Relaxed point defects in AgGa2MgZnNaS6 (C2)

Each is one defect in a periodic cell, named by the atoms that it adds and removes. Nearby atoms may have rearranged, and its site needn't be the most stable one. Unless it was free, the lattice is the bulk crystal's, which may come from another functional.

Mg in place of one Na atom (Ag9Ga18Mg10Na8S54Zn9, charge +1), relaxed in r2SCAN:
108
Lattice="-8.8012 8.0658 5.5607 -8.8012 -8.0658 5.5607 8.7387 8.0658 11.1236" pbc="T T T"
S -1.583 -0.151 1.492
Ga -2.902 1.183 2.822
S -4.197 -0.077 4.135
S -1.631 2.614 4.124
S -4.524 5.094 4.448
Ga -5.864 -4.191 5.536
Zn -2.937 -1.387 5.554
Ag -5.878 1.172 5.561
Ag -0.022 1.18 5.582
Ga -2.958 3.876 5.585
Ga 2.885 3.868 5.562
Zn -5.89 6.681 5.567
S -4.297 -2.975 6.674
S -10.216 -2.933 6.726
S -1.433 5.123 6.721
S 4.405 5.106 6.72
S -7.407 5.211 6.818
S -7.19 -5.453 6.999
S -7.544 -0.089 6.978
S -1.692 -0.079 6.984
S -10.119 2.574 7.026
S -4.258 2.585 7.022
S 1.584 2.588 7.011
S -4.626 7.984 6.989
Mg -8.811 -4.128 8.342
Na -5.85 -1.559 8.301
Ga -8.812 1.149 8.342
Mg -11.741 3.906 8.335
Mg -5.883 3.907 8.347
Mg -8.813 6.576 8.341
Ga -5.922 9.245 8.301
Na -11.763 -1.562 8.381
Ga -2.96 1.17 8.357
Mg -0.034 3.913 8.35
Na -2.952 6.531 8.36
Na 2.929 6.57 8.363
S -7.243 7.916 9.632
S -10.08 -0.087 9.708
S -4.224 -0.092 9.701
S -13.367 2.584 9.658
S -7.504 2.576 9.655
S -1.67 2.595 9.672
S -1.289 8.009 9.696
S -4.64 10.623 9.662
S 4.607 8 9.765
S -10.218 5.211 9.864
S -7.403 -2.931 9.954
S -4.492 5.11 9.965
S 1.375 5.132 9.961
Zn -8.816 -1.413 11.122
Zn -2.981 -1.428 11.125
Ag -11.753 1.17 11.121
Ag -5.879 1.16 11.128
Ag -0.043 1.173 11.127
Ga -8.778 3.856 11.107
Ga -2.966 3.865 11.134
Ga 2.881 3.865 11.11
Zn -5.924 6.606 11.12
Zn 5.835 6.605 11.127
Zn -0.041 6.666 11.12
Ag -2.966 9.239 11.118
Ag 2.875 9.245 11.127
S -7.314 5.114 12.3
S -1.457 5.131 12.281
S 4.405 5.11 12.282
S -7.559 -0.081 12.534
S -1.721 -0.089 12.533
S -10.115 2.609 12.539
S -4.693 7.995 12.484
S 1.201 8.011 12.547
S -4.265 2.583 12.588
S 1.586 2.596 12.573
S 4.553 10.624 12.584
S -1.347 10.653 12.583
Ga -8.82 1.178 13.885
Ga -2.961 1.168 13.909
Mg -11.764 3.869 13.909
Mg -5.894 3.893 13.916
Mg -0.051 3.912 13.895
Na -8.853 6.515 13.934
Na 2.868 6.541 13.884
Na -3.008 6.565 13.881
Ga -5.928 9.229 13.898
Ga -0.07 9.241 13.921
Mg 2.88 11.938 13.898
Mg -2.994 11.957 13.891
S -7.544 2.591 15.223
S -1.669 2.589 15.236
S -4.624 10.647 15.217
S -7.172 7.977 15.274
S -1.328 7.985 15.276
S 1.228 10.675 15.263
S -10.382 5.086 15.535
S -4.491 5.108 15.526
S 1.352 5.124 15.521
S -1.576 13.178 15.509
Ag -0.064 1.178 16.67
Ga -8.846 3.856 16.685
Ga -2.97 3.87 16.684
Zn -5.911 6.639 16.682
Zn -0.066 6.653 16.683
Ag -3.013 9.226 16.68
Ga -0.107 11.92 16.698
S -7.309 5.087 17.835
S -4.662 7.969 18.109
Na -8.845 6.516 19.433
Ga -5.927 9.234 19.449
S -7.198 7.987 20.82

Zn in place of one Na atom (Ag9Ga18Mg9Na8S54Zn10, charge +1), relaxed in r2SCAN:
108
Lattice="-8.8012 8.0658 5.5607 -8.8012 -8.0658 5.5607 8.7387 8.0658 11.1236" pbc="T T T"
S -1.514 -0.188 1.53
Ga -2.862 1.167 2.833
S -4.187 -0.076 4.133
S -1.624 2.624 4.133
S -4.551 5.087 4.468
Ga -5.855 -4.184 5.527
Zn -2.907 -1.376 5.54
Zn -8.803 -1.408 5.562
Ag -5.872 1.177 5.561
Ag -0.015 1.181 5.582
Ga -2.965 3.88 5.593
Ga 2.879 3.868 5.559
Zn -5.914 6.687 5.582
S -4.27 -2.977 6.654
S -10.222 -2.919 6.73
S -1.439 5.133 6.723
S 4.399 5.106 6.72
S -7.46 5.264 6.863
S -7.197 -5.438 6.989
S -7.538 -0.088 6.979
S -1.689 -0.068 6.99
S -10.121 2.578 7.027
S -4.267 2.595 7.033
S 1.573 2.596 7.012
S -4.639 7.991 6.988
Mg -8.813 -4.114 8.341
Na -5.834 -1.57 8.286
Ga -8.812 1.15 8.34
Mg -11.721 3.933 8.334
Mg -5.901 3.932 8.346
Zn -8.813 6.581 8.342
Ga -5.963 9.234 8.288
Na -11.79 -1.57 8.397
Ga -2.963 1.176 8.361
Mg -0.038 3.925 8.354
Na -2.962 6.543 8.361
Na 2.937 6.581 8.372
S -13.355 2.597 9.648
S -7.309 7.877 9.592
S -10.084 -0.087 9.703
S -4.227 -0.092 9.7
S -7.503 2.579 9.651
S -1.673 2.603 9.675
S -1.289 8.02 9.691
S -4.667 10.606 9.653
S -10.162 5.262 9.821
S 4.632 8 9.785
S -7.401 -2.921 9.952
S -4.497 5.116 9.965
S 1.376 5.142 9.964
Zn -8.818 -1.408 11.12
Zn -2.983 -1.43 11.123
Ag -11.757 1.174 11.12
Ag -5.879 1.165 11.127
Ag -0.042 1.178 11.125
Ga -8.772 3.872 11.092
Ga -2.969 3.871 11.137
Ga 2.887 3.873 11.108
Zn -5.954 6.603 11.1
Zn 5.87 6.607 11.143
Zn -0.042 6.679 11.121
Ag -2.971 9.243 11.113
Ag 2.886 9.245 11.133
S -7.316 5.117 12.304
S -1.46 5.142 12.28
S 4.414 5.119 12.28
S -7.556 -0.08 12.532
S -1.718 -0.09 12.529
S -10.111 2.619 12.526
S -4.72 8.001 12.457
S -4.262 2.584 12.593
S 1.59 2.605 12.569
S 1.203 8.021 12.552
S 4.583 10.608 12.59
S -1.347 10.653 12.584
Ga -8.817 1.185 13.876
Ga -2.952 1.167 13.912
Mg -11.772 3.853 13.908
Mg -5.891 3.895 13.918
Mg -0.047 3.924 13.891
Na -8.86 6.515 13.939
Na 2.872 6.543 13.881
Na -3.024 6.586 13.866
Ga -5.936 9.232 13.892
Ga -0.069 9.249 13.93
Mg 2.888 11.919 13.898
Mg -2.994 11.961 13.889
S -7.54 2.589 15.222
S -1.659 2.595 15.234
S -4.626 10.649 15.211
S -7.171 7.975 15.275
S -1.329 7.984 15.274
S 1.224 10.686 15.278
S -10.389 5.076 15.534
S -4.483 5.109 15.524
S 1.355 5.131 15.521
S -1.567 13.188 15.499
Ag -0.068 1.183 16.667
Ga -8.845 3.853 16.684
Ga -2.963 3.872 16.685
Zn -5.908 6.637 16.682
Ag -3.011 9.229 16.676
Ga -0.113 11.943 16.713
S -7.299 5.075 17.833
S -4.661 7.972 18.104
Na -8.823 6.525 19.423
Ga -5.92 9.244 19.444
S -7.193 8.001 20.818

Mg in place of one Ga atom (Ag9Ga17Mg10Na9S54Zn9, charge -1), relaxed in r2SCAN:
108
Lattice="-8.8012 8.0658 5.5607 -8.8012 -8.0658 5.5607 8.7387 8.0658 11.1236" pbc="T T T"
S -1.707 -0.115 1.384
Ga -2.936 1.14 2.763
S -1.651 2.571 4.096
S -4.188 -0.081 4.165
S -4.433 5.113 4.393
Ga 2.899 3.858 5.547
Ag -8.8 -6.947 5.56
Ga -5.886 -4.215 5.574
Zn -8.8 -1.394 5.56
Zn -2.942 -1.425 5.565
Ag -5.904 1.17 5.571
Ag -0.037 1.165 5.567
Mg -8.802 3.818 5.562
Ga -2.955 3.848 5.556
Zn -5.851 6.609 5.643
S -10.205 -2.957 6.702
S -4.367 -2.954 6.728
S -1.419 5.073 6.73
S 4.403 5.11 6.699
S -7.187 5.133 6.79
S -7.191 -5.491 7.021
S -7.584 -0.066 7.006
S -1.694 -0.091 6.994
S -4.25 2.573 7.022
S 1.606 2.575 7.003
S -4.586 8.024 6.991
S -10.206 2.533 7.127
Mg -8.825 -4.173 8.339
Na -11.74 -1.533 8.317
Na -5.902 -1.517 8.335
Ga -2.963 1.17 8.344
Mg -0.03 3.861 8.343
Na -8.794 6.525 8.3
Na -2.953 6.51 8.329
Na 2.887 6.505 8.35
Ga -5.885 9.226 8.347
Ga -8.891 1.165 8.372
Mg -11.76 3.899 8.365
Mg -5.881 3.91 8.363
S -4.223 -0.083 9.712
S -13.395 2.583 9.683
S -7.537 2.574 9.681
S -1.665 2.575 9.681
S -7.154 7.99 9.718
S -1.299 7.976 9.696
S -4.594 10.649 9.668
S -10.091 -0.134 9.758
S -7.42 -2.96 9.958
S -10.33 5.129 9.972
S -4.464 5.112 9.984
S 1.359 5.072 9.956
Zn 5.785 6.613 11.04
Zn -8.823 -1.444 11.149
Zn -2.97 -1.419 11.129
Ag -11.738 1.191 11.12
Ag -5.905 1.172 11.117
Ag -0.025 1.166 11.125
Ga 2.895 3.845 11.129
Ga -8.816 3.868 11.114
Ga -2.961 3.859 11.136
Zn -5.894 6.646 11.116
Zn -0.04 6.621 11.096
Ag -2.964 9.236 11.127
Ag 2.871 9.256 11.125
S -7.295 5.113 12.28
S -1.441 5.104 12.286
S 4.371 5.113 12.292
S -1.709 -0.077 12.53
S 1.226 7.932 12.489
S -4.639 7.978 12.536
S -7.567 -0.089 12.55
S -10.118 2.602 12.585
S -4.271 2.585 12.574
S 1.591 2.571 12.59
S -1.329 10.637 12.564
S 4.53 10.65 12.561
Ga -8.834 1.17 13.904
Ga -2.98 1.162 13.897
Mg -11.764 3.9 13.905
Mg -5.899 3.9 13.901
Mg -0.036 3.893 13.908
Na -8.832 6.509 13.906
Na -2.953 6.545 13.912
Na 2.88 6.536 13.929
Ga -5.899 9.234 13.901
Ga 0.028 9.232 13.874
Mg -2.981 11.976 13.882
Mg 2.898 11.966 13.88
S 1.342 10.602 15.118
S -7.547 2.602 15.22
S -1.673 2.575 15.223
S -1.278 8.003 15.242
S -4.613 10.639 15.222
S -4.282 -0.041 15.25
S -7.171 7.979 15.254
S -10.37 5.112 15.528
S -4.495 5.113 15.518
S 1.345 5.11 15.542
S -1.679 13.199 15.458
Ga -8.851 3.864 16.692
Ga -2.977 3.851 16.672
Zn -5.924 6.641 16.679
Ag -2.966 9.234 16.674
S -7.333 5.125 17.831
S -4.676 7.981 18.082
Na -8.871 6.513 19.501
Ga -5.929 9.203 19.483
S -7.16 7.947 20.859

Na in place of one Mg atom (Ag9Ga18Mg8Na10S54Zn9, charge -1), relaxed in r2SCAN:
108
Lattice="-8.8012 8.0658 5.5607 -8.8012 -8.0658 5.5607 8.7387 8.0658 11.1236" pbc="T T T"
S -1.701 -0.042 1.42
Ga -2.971 1.204 2.805
S -4.233 -0.113 4.121
S -1.725 2.569 4.155
S -4.495 5.097 4.435
Ga -5.842 -4.246 5.535
Zn -2.947 -1.409 5.537
Ag -0.03 1.201 5.533
Ag -8.792 -6.862 5.591
Ag -5.876 1.128 5.574
Ga -8.779 3.845 5.582
Ga -2.98 3.816 5.578
Ga 2.976 3.905 5.63
Zn -5.874 6.652 5.574
S -4.326 -2.966 6.677
S -7.29 5.113 6.748
S -1.434 5.078 6.718
S 4.536 5.082 6.808
S -7.587 -0.128 6.94
S -7.101 -5.491 6.964
S -1.701 -0.078 6.968
S -10.091 2.554 7.015
S 1.63 2.581 7.023
S -4.595 7.954 6.992
S -4.289 2.56 7.057
Na -8.81 -3.976 8.346
Na -5.868 -1.553 8.284
Ga -8.812 1.114 8.342
Mg -11.723 3.898 8.305
Mg -0.029 3.875 8.326
Na -2.935 6.502 8.343
Na 2.902 6.497 8.314
Na -8.815 6.583 8.333
Ga -5.855 9.27 8.311
Na -11.752 -1.549 8.391
Ga -2.971 1.145 8.354
Mg -5.898 3.892 8.368
S -13.333 2.566 9.613
S -10.043 -0.122 9.742
S -4.218 -0.124 9.714
S -7.531 2.556 9.665
S -1.673 2.578 9.664
S -7.127 8.023 9.692
S -1.314 7.99 9.723
S -4.571 10.673 9.685
S -10.332 5.117 9.927
S -4.485 5.113 9.969
S 1.362 5.103 9.957
S -7.228 -2.812 10.12
Zn -2.956 -1.438 11.144
Ag -11.755 1.137 11.107
Ag -5.9 1.137 11.107
Ag -0.042 1.183 11.122
Ga -8.846 3.847 11.094
Ga -2.967 3.858 11.121
Ga 2.881 3.856 11.116
Zn -0.046 6.645 11.117
Zn -5.898 6.671 11.1
Zn 5.812 6.671 11.134
Ag -2.988 9.241 11.138
Ag 2.895 9.242 11.099
Zn -8.765 -1.439 11.183
S -7.327 5.111 12.229
S -1.448 5.103 12.283
S 4.399 5.111 12.265
S -1.701 -0.08 12.537
S 1.223 7.988 12.512
S -7.564 -0.044 12.592
S -10.144 2.589 12.57
S -4.272 2.568 12.552
S 1.588 2.581 12.577
S -4.643 7.967 12.552
S -1.327 10.657 12.568
S 4.482 10.669 12.556
Mg -5.963 3.856 13.826
Ga -8.859 1.185 13.922
Ga -2.979 1.161 13.895
Mg -11.768 3.911 13.899
Mg -0.056 3.878 13.915
Na -8.834 6.522 13.872
Na -2.994 6.491 13.924
Na 2.847 6.5 13.885
Ga -5.912 9.223 13.906
Ga -0.03 9.248 13.878
Mg 2.879 11.974 13.9
Mg -2.924 11.922 13.975
S -4.247 -0.097 15.247
S -7.564 2.596 15.233
S -1.715 2.579 15.217
S -1.327 8.02 15.208
S -4.614 10.63 15.246
S 1.257 10.651 15.232
S -7.192 7.983 15.262
S -4.623 5.08 15.437
S -10.35 5.126 15.508
S 1.351 5.082 15.518
S -1.556 13.178 15.569
Ga -3.062 3.9 16.613
Zn -0.126 6.622 16.619
Ga -8.846 3.885 16.682
Zn -5.932 6.631 16.657
Ag -2.988 9.204 16.699
S -1.655 5.243 17.686
S -7.339 5.126 17.852
S -4.671 7.943 18.091
Na -8.859 6.527 19.484
Ga -5.918 9.212 19.451
S -7.189 7.987 20.833
